Relaxed structures from a DFT study of AlBrCl2 adsorbed on Al-terminated Al3Ta(110)

They can include metastable forms and reference structures, such as a clean host or a free molecule. Learned potentials proposed many of the starting structures, and made any amorphous part.

A slab (Al67BrCl2Ta18), relaxed in rev-vdW-DF2 with the first 48 atoms held:
88
Lattice="10.8783 0 0 -2.7196 12.8247 0 0 0 25" pbc="T T F"
Al 1.36 2.138 6
Al 4.079 2.138 6
Al 6.799 2.138 6
Al 9.518 2.138 6
Al -1.36 6.412 6
Al 1.36 6.412 6
Al 4.079 6.412 6
Al 6.799 6.412 6
Al -1.36 10.687 6
Al 1.36 10.687 6
Al 4.079 10.687 6
Al 6.799 10.687 6
Al 0 0 7.36
Ta 2.72 0 7.36
Al 5.439 0 7.36
Ta 8.159 0 7.36
Ta 0 4.275 7.36
Al 2.72 4.275 7.36
Ta 5.439 4.275 7.36
Al 8.159 4.275 7.36
Al 0 8.55 7.36
Ta 2.72 8.55 7.36
Al 5.439 8.55 7.36
Ta 8.159 8.55 7.36
Al 1.36 2.138 8.72
Al 4.079 2.138 8.72
Al 6.799 2.138 8.72
Al 9.518 2.138 8.72
Al -1.36 6.412 8.72
Al 1.36 6.412 8.72
Al 4.079 6.412 8.72
Al 6.799 6.412 8.72
Al -1.36 10.687 8.72
Al 1.36 10.687 8.72
Al 4.079 10.687 8.72
Al 6.799 10.687 8.72
Ta 0 0 10.079
Al 2.72 0 10.079
Ta 5.439 0 10.079
Al 8.159 0 10.079
Al 0 4.275 10.079
Ta 2.72 4.275 10.079
Al 5.439 4.275 10.079
Ta 8.159 4.275 10.079
Ta 0 8.55 10.079
Al 2.72 8.55 10.079
Ta 5.439 8.55 10.079
Al 8.159 8.55 10.079
Al 1.361 2.141 11.416
Al 4.078 2.139 11.421
Al 6.799 2.137 11.415
Al 9.517 2.136 11.411
Al -1.359 6.409 11.392
Al 1.36 6.418 11.419
Al 4.078 6.414 11.415
Al 6.799 6.407 11.4
Al -1.355 10.692 11.414
Al 1.358 10.689 11.421
Al 4.078 10.686 11.385
Al 6.799 10.69 11.415
Ta 8.159 0.001 12.786
Ta -0.007 4.285 12.781
Ta 5.442 4.288 12.796
Ta 8.164 8.549 12.776
Ta 2.721 8.553 12.831
Ta -0.005 12.823 12.789
Al 5.435 0.001 13.018
Al 10.875 0.005 13.007
Al 8.155 4.255 12.989
Al -0.005 8.55 12.994
Al 5.458 8.531 12.96
Al 2.721 4.295 13.053
Al 6.826 6.405 14.024
Al 9.487 6.396 14.008
Al -1.376 10.696 14.047
Al 4.124 10.702 13.99
Al 1.361 2.143 14.053
Al 4.077 2.139 14.063
Al 6.794 2.141 14.058
Al 9.522 2.147 14.05
Al 1.305 6.369 14.115
Al 4.136 6.418 14.102
Al 1.331 10.734 14.118
Al 6.811 10.684 14.058
Al 2.643 8.457 15.521
Cl 1.097 6.982 16.442
Cl 4.377 7.436 16.529
Br 2.014 10.476 16.746

A slab (Al67BrCl2Ta18), relaxed in rev-vdW-DF2 with the first 48 atoms held:
88
Lattice="10.8783 0 0 -2.7196 12.8247 0 0 0 25" pbc="T T F"
Al 1.36 2.138 6
Al 4.079 2.138 6
Al 6.799 2.138 6
Al 9.518 2.138 6
Al -1.36 6.412 6
Al 1.36 6.412 6
Al 4.079 6.412 6
Al 6.799 6.412 6
Al -1.36 10.687 6
Al 1.36 10.687 6
Al 4.079 10.687 6
Al 6.799 10.687 6
Al 0 0 7.36
Ta 2.72 0 7.36
Al 5.439 0 7.36
Ta 8.159 0 7.36
Ta 0 4.275 7.36
Al 2.72 4.275 7.36
Ta 5.439 4.275 7.36
Al 8.159 4.275 7.36
Al 0 8.55 7.36
Ta 2.72 8.55 7.36
Al 5.439 8.55 7.36
Ta 8.159 8.55 7.36
Al 1.36 2.138 8.72
Al 4.079 2.138 8.72
Al 6.799 2.138 8.72
Al 9.518 2.138 8.72
Al -1.36 6.412 8.72
Al 1.36 6.412 8.72
Al 4.079 6.412 8.72
Al 6.799 6.412 8.72
Al -1.36 10.687 8.72
Al 1.36 10.687 8.72
Al 4.079 10.687 8.72
Al 6.799 10.687 8.72
Ta 0 0 10.079
Al 2.72 0 10.079
Ta 5.439 0 10.079
Al 8.159 0 10.079
Al 0 4.275 10.079
Ta 2.72 4.275 10.079
Al 5.439 4.275 10.079
Ta 8.159 4.275 10.079
Ta 0 8.55 10.079
Al 2.72 8.55 10.079
Ta 5.439 8.55 10.079
Al 8.159 8.55 10.079
Al 1.361 2.138 11.413
Al 4.08 2.141 11.42
Al 6.801 2.135 11.416
Al 9.521 2.135 11.412
Al 1.362 6.414 11.387
Al 4.08 6.415 11.429
Al 6.795 6.409 11.404
Al 9.516 6.408 11.409
Al -1.361 10.69 11.412
Al 1.361 10.685 11.386
Al 4.08 10.686 11.43
Al 6.796 10.691 11.403
Ta 2.721 -0.001 12.79
Ta 0.001 4.274 12.788
Ta 5.447 4.285 12.787
Ta 2.705 8.55 12.841
Ta 8.149 8.549 12.777
Ta 5.448 12.816 12.785
Al 0.007 0.008 12.999
Al 2.727 4.284 13.026
Al 8.165 4.263 13.001
Al -0.03 8.55 12.96
Al 5.434 8.55 13.007
Al 2.726 12.819 13.028
Al 1.308 6.401 13.992
Al 6.827 6.4 14.025
Al 1.31 10.698 13.992
Al 6.825 10.701 14.025
Al 1.363 2.14 14.055
Al 4.087 2.145 14.061
Al 6.799 2.137 14.057
Al 9.514 2.127 14.051
Al 4.117 6.372 14.146
Al 9.504 6.416 14.052
Al -1.374 10.683 14.053
Al 4.119 10.729 14.147
Al 2.722 8.549 15.572
Cl 3.969 6.797 16.492
Cl 3.963 10.302 16.494
Br 0.827 8.541 16.946

A slab (Al67BrCl2Ta18), relaxed in rev-vdW-DF2 with the first 48 atoms held:
88
Lattice="10.8783 0 0 -2.7196 12.8247 0 0 0 25" pbc="T T F"
Al 1.36 2.138 6
Al 4.079 2.138 6
Al 6.799 2.138 6
Al 9.518 2.138 6
Al -1.36 6.412 6
Al 1.36 6.412 6
Al 4.079 6.412 6
Al 6.799 6.412 6
Al -1.36 10.687 6
Al 1.36 10.687 6
Al 4.079 10.687 6
Al 6.799 10.687 6
Al 0 0 7.36
Ta 2.72 0 7.36
Al 5.439 0 7.36
Ta 8.159 0 7.36
Ta 0 4.275 7.36
Al 2.72 4.275 7.36
Ta 5.439 4.275 7.36
Al 8.159 4.275 7.36
Al 0 8.55 7.36
Ta 2.72 8.55 7.36
Al 5.439 8.55 7.36
Ta 8.159 8.55 7.36
Al 1.36 2.138 8.72
Al 4.079 2.138 8.72
Al 6.799 2.138 8.72
Al 9.518 2.138 8.72
Al -1.36 6.412 8.72
Al 1.36 6.412 8.72
Al 4.079 6.412 8.72
Al 6.799 6.412 8.72
Al -1.36 10.687 8.72
Al 1.36 10.687 8.72
Al 4.079 10.687 8.72
Al 6.799 10.687 8.72
Ta 0 0 10.079
Al 2.72 0 10.079
Ta 5.439 0 10.079
Al 8.159 0 10.079
Al 0 4.275 10.079
Ta 2.72 4.275 10.079
Al 5.439 4.275 10.079
Ta 8.159 4.275 10.079
Ta 0 8.55 10.079
Al 2.72 8.55 10.079
Ta 5.439 8.55 10.079
Al 8.159 8.55 10.079
Al 1.36 2.141 11.415
Al 4.077 2.143 11.42
Al 6.801 2.135 11.415
Al 9.52 2.135 11.413
Al 1.362 6.414 11.415
Al 4.08 6.418 11.419
Al 6.797 6.409 11.394
Al 9.517 6.407 11.399
Al -1.359 10.689 11.417
Al 1.36 10.685 11.384
Al 4.081 10.689 11.422
Al 6.796 10.692 11.414
Ta 2.72 0.003 12.788
Ta -0.002 4.285 12.793
Ta 5.446 4.288 12.784
Ta 8.153 8.548 12.776
Ta 2.718 8.553 12.831
Ta 5.446 12.823 12.786
Al 0.005 0.004 13.006
Al 5.442 0.001 13.018
Al 8.162 4.255 12.99
Al -0.019 8.531 12.961
Al 5.444 8.551 12.993
Al 2.72 4.296 13.051
Al 6.833 6.399 14.009
Al 9.494 6.404 14.024
Al 1.315 10.702 13.989
Al 6.814 10.697 14.047
Al 1.363 2.146 14.055
Al 4.084 2.147 14.06
Al 6.796 2.141 14.058
Al 9.518 2.137 14.052
Al 1.303 6.415 14.099
Al 4.132 6.371 14.115
Al -1.373 10.683 14.058
Al 4.109 10.735 14.12
Al 2.795 8.459 15.521
Cl 4.338 6.979 16.443
Cl 1.061 7.454 16.537
Br 3.446 10.474 16.745

A slab (Al67BrCl2Ta18), relaxed in rev-vdW-DF2 with the first 48 atoms held:
88
Lattice="10.8783 0 0 -2.7196 12.8247 0 0 0 25" pbc="T T F"
Al 1.36 2.138 6
Al 4.079 2.138 6
Al 6.799 2.138 6
Al 9.518 2.138 6
Al -1.36 6.412 6
Al 1.36 6.412 6
Al 4.079 6.412 6
Al 6.799 6.412 6
Al -1.36 10.687 6
Al 1.36 10.687 6
Al 4.079 10.687 6
Al 6.799 10.687 6
Al 0 0 7.36
Ta 2.72 0 7.36
Al 5.439 0 7.36
Ta 8.159 0 7.36
Ta 0 4.275 7.36
Al 2.72 4.275 7.36
Ta 5.439 4.275 7.36
Al 8.159 4.275 7.36
Al 0 8.55 7.36
Ta 2.72 8.55 7.36
Al 5.439 8.55 7.36
Ta 8.159 8.55 7.36
Al 1.36 2.138 8.72
Al 4.079 2.138 8.72
Al 6.799 2.138 8.72
Al 9.518 2.138 8.72
Al -1.36 6.412 8.72
Al 1.36 6.412 8.72
Al 4.079 6.412 8.72
Al 6.799 6.412 8.72
Al -1.36 10.687 8.72
Al 1.36 10.687 8.72
Al 4.079 10.687 8.72
Al 6.799 10.687 8.72
Ta 0 0 10.079
Al 2.72 0 10.079
Ta 5.439 0 10.079
Al 8.159 0 10.079
Al 0 4.275 10.079
Ta 2.72 4.275 10.079
Al 5.439 4.275 10.079
Ta 8.159 4.275 10.079
Ta 0 8.55 10.079
Al 2.72 8.55 10.079
Ta 5.439 8.55 10.079
Al 8.159 8.55 10.079
Al 1.363 2.134 11.401
Al 4.079 2.14 11.431
Al 6.798 2.14 11.385
Al 9.521 2.135 11.411
Al -1.357 6.416 11.411
Al 1.364 6.416 11.405
Al 4.078 6.41 11.429
Al 6.797 6.41 11.386
Al -1.362 10.689 11.412
Al 1.358 10.69 11.416
Al 4.079 10.684 11.419
Al 6.799 10.687 11.413
Ta 2.711 0.009 12.784
Ta 8.158 0.001 12.789
Ta 0.009 4.276 12.778
Ta 5.454 4.275 12.847
Ta 2.711 8.541 12.783
Ta 8.157 8.552 12.787
Al 5.432 0.004 13.028
Al 2.725 4.274 13.012
Al 8.188 4.274 12.963
Al 5.431 8.544 13.018
Al -0.006 8.56 13.002
Al 8.152 12.815 12.997
Al 1.333 2.122 14.023
Al 6.849 2.123 13.991
Al 1.335 6.425 14.029
Al 6.846 6.43 13.989
Al 4.038 2.094 14.148
Al 9.534 2.14 14.051
Al -1.347 6.411 14.054
Al 4.044 6.456 14.145
Al -1.356 10.698 14.051
Al 1.36 10.687 14.056
Al 4.072 10.68 14.061
Al 6.795 10.685 14.055
Al 5.473 4.238 15.583
Cl 4.149 2.523 16.485
Br 4.274 6.151 16.674
Cl 7.242 4.041 16.828

A slab (Al67BrCl2Ta18), relaxed in rev-vdW-DF2 with the first 48 atoms held:
88
Lattice="10.8783 0 0 -2.7196 12.8247 0 0 0 25" pbc="T T F"
Al 1.36 2.138 6
Al 4.079 2.138 6
Al 6.799 2.138 6
Al 9.518 2.138 6
Al -1.36 6.412 6
Al 1.36 6.412 6
Al 4.079 6.412 6
Al 6.799 6.412 6
Al -1.36 10.687 6
Al 1.36 10.687 6
Al 4.079 10.687 6
Al 6.799 10.687 6
Al 0 0 7.36
Ta 2.72 0 7.36
Al 5.439 0 7.36
Ta 8.159 0 7.36
Ta 0 4.275 7.36
Al 2.72 4.275 7.36
Ta 5.439 4.275 7.36
Al 8.159 4.275 7.36
Al 0 8.55 7.36
Ta 2.72 8.55 7.36
Al 5.439 8.55 7.36
Ta 8.159 8.55 7.36
Al 1.36 2.138 8.72
Al 4.079 2.138 8.72
Al 6.799 2.138 8.72
Al 9.518 2.138 8.72
Al -1.36 6.412 8.72
Al 1.36 6.412 8.72
Al 4.079 6.412 8.72
Al 6.799 6.412 8.72
Al -1.36 10.687 8.72
Al 1.36 10.687 8.72
Al 4.079 10.687 8.72
Al 6.799 10.687 8.72
Ta 0 0 10.079
Al 2.72 0 10.079
Ta 5.439 0 10.079
Al 8.159 0 10.079
Al 0 4.275 10.079
Ta 2.72 4.275 10.079
Al 5.439 4.275 10.079
Ta 8.159 4.275 10.079
Ta 0 8.55 10.079
Al 2.72 8.55 10.079
Ta 5.439 8.55 10.079
Al 8.159 8.55 10.079
Al 1.357 2.141 11.403
Al 4.078 2.14 11.412
Al 6.8 2.135 11.386
Al 9.519 2.136 11.43
Al -1.358 6.41 11.416
Al 1.362 6.41 11.412
Al 4.08 6.413 11.413
Al 6.799 6.416 11.42
Al -1.364 10.684 11.404
Al 1.357 10.683 11.41
Al 4.081 10.689 11.386
Al 6.799 10.69 11.429
Ta 2.71 -0.001 12.777
Ta 8.145 0 12.841
Ta 0.009 4.266 12.785
Ta 5.44 4.274 12.79
Ta 2.721 8.549 12.788
Ta 8.166 8.56 12.787
Al 5.41 0 12.961
Al 10.874 0.001 13.007
Al 2.727 4.283 12.999
Al 8.165 4.269 13.028
Al 0.006 8.539 13.002
Al 5.447 8.559 13.026
Al 6.75 2.148 13.991
Al 1.386 2.151 14.025
Al -1.332 10.675 14.025
Al 4.029 10.676 13.992
Al 4.066 2.133 14.053
Al 9.559 2.18 14.148
Al -1.36 6.412 14.057
Al 1.356 6.402 14.051
Al 4.083 6.415 14.054
Al 6.806 6.419 14.061
Al 6.837 10.648 14.146
Al 1.347 10.691 14.052
Al 8.162 0.001 15.573
Cl 9.406 1.751 16.494
Cl 6.684 11.073 16.494
Br 6.265 0.003 16.946
